Relaxed point defects in Cu2MgSiSeS3 (Cm)

Each is one defect in a periodic cell, named by the atoms that it adds and removes. Nearby atoms may have rearranged, and its site needn't be the most stable one. Unless it was free, the lattice is the bulk crystal's, which may come from another functional.

Zn in place of one Cu atom (Cu11Mg6S18Se6Si6Zn, charge -3), loosely relaxed in HSE06:
48
Lattice="3.8037 -7.7185 -5.1975 3.926 -7.7185 5.186 -7.7297 -7.7185 0.0116" pbc="T T T"
S 1.863 -9.56 -3.918
S -1.921 -14.022 -3.726
Si -1.863 -11.52 -3.259
Si 1.826 -7.864 -2.625
Mg -1.925 -15.993 -2.545
Mg 2.076 -11.651 -2.544
Mg -1.905 -7.376 -2.432
S -3.586 -11.541 -1.616
Se 3.674 -15.379 -1.46
S 4.312 -11.621 -1.508
Se -0.128 -3.839 -1.536
S 0.157 -15.419 -1.4
Se -0.143 -11.605 -1.385
S 0.2 -7.768 -1.252
Se 3.631 -7.787 -1.281
Se -4.17 -7.641 -1.307
Se 0.132 -19.277 -0.177
Cu -3.827 -13.292 -0.165
Cu -3.852 -9.805 -0.167
Cu 3.844 -13.348 -0.063
Cu 3.915 -9.896 -0.07
Cu -0.09 -5.79 -0.097
Cu -0.096 -1.877 -0.097
Cu 3.843 -17.414 -0.047
Cu -0.056 -13.542 0.026
Cu -0.076 -9.698 0.033
Cu -4.019 -5.578 0.097
Zn 0.162 -21.633 0.24
Cu 0.191 -16.847 0.343
S -5.866 -9.984 1.009
S 1.895 -5.628 1.016
S -1.953 -16.976 1.191
S 1.911 -13.223 1.246
S 1.937 -9.853 1.201
S -1.987 -5.977 1.193
S 5.72 -13.892 1.25
S -2.02 -13.533 1.301
S -2.026 -9.497 1.281
S 2.137 -16.942 1.395
Mg -1.568 -19.263 2.132
Mg 1.922 -7.669 2.245
Si -5.343 -11.649 2.303
Si -1.994 -15.302 2.478
Si 1.831 -11.522 2.52
Si -1.996 -7.717 2.454
Mg -2.5 -11.507 2.772
S -3.791 -15.451 3.679
S 0.082 -11.529 3.769

Zn in place of one Cu atom (Cu11Mg6S18Se6Si6Zn, charge -2, atomic moments summing to 0.5 μB), loosely relaxed in HSE06:
48
Lattice="3.8037 -7.7185 -5.1975 3.926 -7.7185 5.186 -7.7297 -7.7185 0.0116" pbc="T T T"
S -1.814 -13.597 -4.034
S 1.871 -9.526 -3.928
Si -2.55 -11.612 -2.858
Mg -1.906 -15.498 -2.673
Mg -5.566 -11.567 -2.668
Si 1.816 -7.799 -2.676
Mg 1.817 -11.593 -2.552
Se -0.126 -19.2 -1.526
S 0.184 -15.356 -1.406
Se 3.72 -15.437 -1.37
Se -0.39 -11.567 -1.423
S 4.017 -11.581 -1.372
Se -4.005 -7.78 -1.404
S 0.14 -7.754 -1.359
Se -0.134 -3.833 -1.396
Se 3.638 -7.721 -1.325
S -3.848 -11.549 -0.989
Cu 0.015 -13.474 -0.055
Cu 0.002 -5.867 -0.068
Cu -3.749 -5.753 -0.104
Cu -0.056 -1.786 -0.074
Cu 3.903 -17.49 -0.041
Cu 0.037 -17.189 -0.038
Cu 3.84 -13.429 -0.033
Cu -0.012 -9.67 -0.047
Cu 3.894 -9.746 0.004
Cu -3.904 -13.5 0.155
Cu -3.918 -9.632 0.178
Zn 0.006 -20.41 0.634
S 1.96 -17.457 1.139
S -1.914 -17.167 1.228
S -1.907 -13.771 1.22
S 1.926 -13.291 1.234
S 1.924 -9.848 1.219
S -1.919 -9.348 1.236
S 5.687 -13.796 1.274
S -5.93 -9.846 1.274
S -1.886 -5.925 1.253
S 1.844 -5.634 1.284
Mg -1.758 -11.569 2.27
Mg 2.059 -15.455 2.397
Si -1.952 -15.467 2.513
Si 1.955 -11.569 2.48
Mg 2.095 -7.751 2.485
Si -1.923 -7.653 2.509
Si 1.866 -3.875 2.475
S 0.234 -11.586 3.743
S -3.614 -15.348 3.817
